Relaxed structures: Pm-3m BaZrO3(110) on P42/nmc HfO2(100)

3 cells of BaZrO3(110) on 4 of HfO2(100), with [1-11] along [010]; the film is strained by +0.3% and −1.9% in the plane and +0.7% along its normal. The learned potential PET-MAD placed the film on the substrate, for up to three pairs of terminations. DFT then relaxed up to 6 Å on each side of the interface, with the rest of the substrate held and the rest of the film rigid, and the same atoms of each slab alone.

The interface (21 Ba, 44 Hf, 151 O and 21 Zr atoms), relaxed in r2SCAN+rVV10:
237
Lattice="7.1284 0 0 0 10.3046 0 0 0 53.76" pbc="T T F"
O 1.782 0.911 6.859
O 5.346 0.911 6.859
O 1.781 3.343 6.925
O 5.345 3.343 6.925
O 1.782 6.063 6.859
O 5.346 6.063 6.859
O 1.781 8.495 6.925
O 5.345 8.495 6.925
Hf -0.001 2.046 7.199
Hf 3.564 2.046 7.199
Hf -0.001 7.199 7.199
Hf 3.564 7.199 7.199
Hf 1.782 4.676 8.464
Hf 5.347 4.676 8.464
Hf 1.782 9.829 8.464
Hf 5.347 9.829 8.464
O 0.001 0.693 8.711
O 3.565 0.693 8.711
O 0.001 5.846 8.711
O 3.565 5.846 8.711
O 3.563 3.313 8.758
O 7.128 3.313 8.758
O 3.563 8.465 8.758
O 7.128 8.465 8.758
O 1.781 4.135 10.524
O 5.345 4.135 10.524
O 1.781 9.288 10.524
O 5.345 9.288 10.524
O 1.783 1.568 10.68
O 5.347 1.568 10.68
Hf 0.002 2.522 10.691
Hf 3.566 2.522 10.691
O 1.783 6.72 10.68
O 5.347 6.72 10.68
Hf 0.002 7.675 10.691
Hf 3.566 7.675 10.691
Hf 1.782 0 12.364
Hf 5.346 0 12.364
O 0 1.038 12.364
O 3.564 1.038 12.364
O 0 3.615 12.364
O 3.564 3.615 12.364
Hf 1.782 5.152 12.364
Hf 5.346 5.152 12.364
O 0 6.191 12.364
O 3.564 6.191 12.364
O 0 8.767 12.364
O 3.564 8.767 12.364
O 1.782 1.538 14.146
O 5.346 1.538 14.146
Hf 0 2.576 14.146
Hf 3.564 2.576 14.146
O 1.782 4.114 14.146
O 5.346 4.114 14.146
O 1.782 6.69 14.146
O 5.346 6.69 14.146
Hf 0 7.729 14.146
Hf 3.564 7.729 14.146
O 1.782 9.266 14.146
O 5.346 9.266 14.146
Hf 1.782 0 15.928
Hf 5.346 0 15.928
O 0 1.038 15.928
O 3.564 1.038 15.928
O 0 3.615 15.928
O 3.564 3.615 15.928
Hf 1.782 5.152 15.928
Hf 5.346 5.152 15.928
O 0 6.191 15.928
O 3.564 6.191 15.928
O 0 8.767 15.928
O 3.564 8.767 15.928
O 1.782 1.538 17.71
O 5.346 1.538 17.71
Hf 0 2.576 17.71
Hf 3.564 2.576 17.71
O 1.782 4.114 17.71
O 5.346 4.114 17.71
O 1.782 6.69 17.71
O 5.346 6.69 17.71
Hf 0 7.729 17.71
Hf 3.564 7.729 17.71
O 1.782 9.266 17.71
O 5.346 9.266 17.71
Hf 1.782 0 19.492
Hf 5.346 0 19.492
O 0 1.038 19.492
O 3.564 1.038 19.492
O 0 3.615 19.492
O 3.564 3.615 19.492
Hf 1.782 5.152 19.492
Hf 5.346 5.152 19.492
O 0 6.191 19.492
O 3.564 6.191 19.492
O 0 8.767 19.492
O 3.564 8.767 19.492
O 1.765 6.757 21.068
O 5.326 4.103 21.209
Hf 0.034 7.712 21.212
O 1.782 1.526 21.284
Hf 3.553 2.612 21.251
Hf 7.127 2.592 21.261
O 1.845 4.098 21.326
Hf 3.598 7.682 21.266
O 1.803 9.243 21.297
O 5.243 9.32 21.265
O 5.423 6.648 21.368
O 5.334 1.55 21.539
O 3.471 6.167 22.829
O 7.018 3.656 23.006
O 6.958 8.788 22.959
O 3.774 3.671 23.095
Hf 5.375 5.12 23.088
O 3.639 8.772 23.096
Hf 1.758 10.05 23.119
O 0.176 6.173 23.208
Hf 1.842 4.888 23.324
Hf 5.306 10.167 23.314
O 0.144 0.986 23.362
O 3.319 0.997 23.486
O 1.788 3.249 24.604
O 5.212 6.422 24.724
Hf 3.468 7.522 24.737
Hf 6.945 7.577 24.706
O 1.617 8.798 24.735
Hf 7.035 2.441 24.782
Hf 3.8 2.615 24.83
O 5.308 1.263 24.959
O 2.309 5.915 25.039
O 5.47 8.959 25.045
O 5.521 3.808 25.05
O 0.554 1.559 26.525
O 0.311 6.975 26.559
O 3.419 3.076 26.748
O 3.241 8.008 26.677
Ba 0.857 9.302 27.624
Ba 3.05 5.602 27.692
O 3.126 0.52 27.921
Zr 1.919 2.296 27.9
O 0.726 4.063 27.921
Ba 5.508 2.253 28.047
Zr 6.734 5.824 28.035
Zr 4.245 9.05 28.046
O 5.372 7.348 28.314
O 5.404 4.727 29.238
O 5.646 10.081 29.207
O 0.773 6.521 29.442
O 0.811 1.425 29.465
O 3.008 3.131 29.517
O 3.09 8.473 29.529
Zr 6.699 0.547 30.879
Ba 3.088 0.621 30.918
O 5.481 2.267 30.889
Ba 0.757 3.961 30.915
Zr 4.283 4.012 30.871
O 3.15 5.759 30.925
Zr 1.93 7.449 30.938
Ba 5.488 7.439 30.978
O 0.695 9.121 30.979
O 0.738 1.426 32.392
O 3.116 3.147 32.396
O 5.49 4.861 32.392
O 0.74 6.581 32.396
O 3.114 8.296 32.392
O 5.492 10.016 32.396
O 3.113 0.567 33.885
Zr 1.926 2.285 33.885
Ba 5.491 2.286 33.886
O 0.737 4.002 33.885
Ba 3.115 5.721 33.886
Zr 6.678 5.72 33.885
O 5.489 7.437 33.885
Ba 0.738 9.155 33.886
Zr 4.302 9.155 33.885
O 0.74 1.429 35.381
O 3.114 3.144 35.378
O 5.492 4.864 35.381
O 0.738 6.578 35.378
O 3.116 8.299 35.381
O 5.49 10.013 35.378
Ba 3.115 0.568 36.871
Zr 6.678 0.568 36.871
O 5.489 2.284 36.871
Ba 0.738 4.003 36.871
Zr 4.302 4.003 36.871
O 3.113 5.719 36.871
Zr 1.926 7.437 36.871
Ba 5.491 7.438 36.871
O 0.737 9.154 36.871
O 0.738 1.426 38.364
O 3.116 3.147 38.367
O 5.49 4.861 38.364
O 0.74 6.581 38.367
O 3.114 8.296 38.364
O 5.492 10.016 38.367
O 3.113 0.567 39.856
Zr 1.926 2.285 39.857
Ba 5.491 2.286 39.857
O 0.737 4.002 39.856
Ba 3.115 5.721 39.857
Zr 6.678 5.72 39.857
O 5.489 7.437 39.856
Ba 0.738 9.155 39.857
Zr 4.302 9.155 39.857
O 3.114 3.144 41.35
O 0.738 6.578 41.35
O 5.49 10.013 41.35
O 0.74 1.429 41.353
O 5.492 4.864 41.353
O 3.116 8.299 41.353
Ba 3.117 0.572 42.806
Ba 0.741 4.007 42.806
Ba 5.493 7.441 42.806
Zr 6.707 0.584 42.858
O 5.477 2.272 42.853
Zr 4.331 4.019 42.858
O 3.101 5.706 42.853
Zr 1.955 7.454 42.858
O 0.725 9.141 42.853
O 2.964 3.034 44.159
O 0.588 6.469 44.159
O 5.34 9.904 44.159
O 0.64 1.339 44.459
O 5.392 4.774 44.459
O 3.016 8.209 44.459
Zr 2.101 2.411 45.812
Zr 6.853 5.846 45.812
Zr 4.477 9.281 45.812
Ba 5.543 2.298 45.87
Ba 3.166 5.732 45.87
Ba 0.79 9.167 45.87
O 2.975 0.465 45.956
O 0.599 3.9 45.956
O 5.351 7.335 45.956
O 3.406 3.337 46.877
O 1.03 6.772 46.877
O 5.782 10.207 46.877

The strained slab of Pm-3m BaZrO3(110) alone (21 Ba, 63 O and 21 Zr atoms), relaxed in r2SCAN+rVV10:
105
Lattice="7.1284 0 0 0 10.3046 0 0 0 33.6" pbc="T T F"
O 3.396 3.328 6.801
O 1.02 6.763 6.801
O 5.772 10.198 6.801
O 2.974 0.467 7.725
O 0.598 3.903 7.726
O 5.349 7.337 7.723
Ba 5.538 2.298 7.791
Ba 3.161 5.733 7.79
Ba 0.786 9.168 7.792
Zr 2.092 2.409 7.87
Zr 6.844 5.845 7.87
Zr 4.468 9.279 7.869
O 0.64 1.34 9.212
O 5.391 4.775 9.213
O 3.016 8.21 9.213
O 2.963 3.034 9.521
O 0.585 6.471 9.521
O 5.339 9.904 9.521
Zr 6.705 0.586 10.815
O 5.48 2.274 10.821
Zr 4.329 4.021 10.815
O 3.102 5.709 10.821
Zr 1.953 7.455 10.815
O 0.727 9.145 10.822
Ba 3.114 0.576 10.867
Ba 0.738 4.012 10.867
Ba 5.49 7.446 10.867
O 0.739 1.427 12.322
O 3.118 3.147 12.325
O 5.492 4.862 12.322
O 0.742 6.582 12.325
O 3.115 8.297 12.322
O 5.494 10.017 12.325
O 3.115 0.568 13.814
Zr 1.928 2.286 13.815
Ba 5.492 2.287 13.815
O 0.739 4.003 13.814
Ba 3.116 5.721 13.815
Zr 6.68 5.721 13.815
O 5.491 7.438 13.814
Ba 0.74 9.156 13.815
Zr 4.304 9.156 13.815
O 0.742 1.43 15.311
O 3.115 3.144 15.307
O 5.494 4.865 15.311
O 0.739 6.579 15.307
O 3.118 8.3 15.311
O 5.492 10.014 15.307
Ba 3.116 0.569 16.801
Zr 6.68 0.569 16.801
O 5.491 2.285 16.8
Ba 0.74 4.004 16.801
Zr 4.304 4.003 16.801
O 3.115 5.72 16.8
Zr 1.928 7.438 16.801
Ba 5.492 7.439 16.801
O 0.739 9.155 16.8
O 0.739 1.427 18.293
O 3.118 3.147 18.297
O 5.492 4.862 18.293
O 0.742 6.582 18.297
O 3.115 8.297 18.293
O 5.494 10.017 18.297
O 3.115 0.568 19.786
Zr 1.928 2.286 19.787
Ba 5.492 2.287 19.787
O 0.739 4.003 19.786
Ba 3.116 5.721 19.787
Zr 6.68 5.721 19.787
O 5.491 7.438 19.786
Ba 0.74 9.156 19.787
Zr 4.304 9.156 19.787
O 0.742 1.43 21.283
O 3.115 3.144 21.279
O 5.494 4.865 21.283
O 0.739 6.579 21.279
O 3.118 8.3 21.283
O 5.492 10.014 21.279
Ba 3.119 0.573 22.735
Ba 0.743 4.007 22.735
Ba 5.495 7.442 22.735
Zr 6.709 0.585 22.787
O 5.479 2.272 22.782
Zr 4.333 4.02 22.787
O 3.103 5.707 22.782
Zr 1.957 7.455 22.787
O 0.727 9.142 22.782
O 2.966 3.035 24.088
O 0.59 6.47 24.088
O 5.342 9.905 24.088
O 0.642 1.34 24.389
O 5.394 4.775 24.389
O 3.018 8.209 24.389
Zr 2.103 2.412 25.741
Zr 6.855 5.847 25.741
Zr 4.479 9.282 25.741
Ba 5.544 2.298 25.799
Ba 3.168 5.733 25.799
Ba 0.792 9.168 25.799
O 2.977 0.466 25.886
O 0.601 3.901 25.886
O 5.353 7.336 25.886
O 3.408 3.338 26.807
O 1.032 6.773 26.807
O 5.784 10.208 26.807
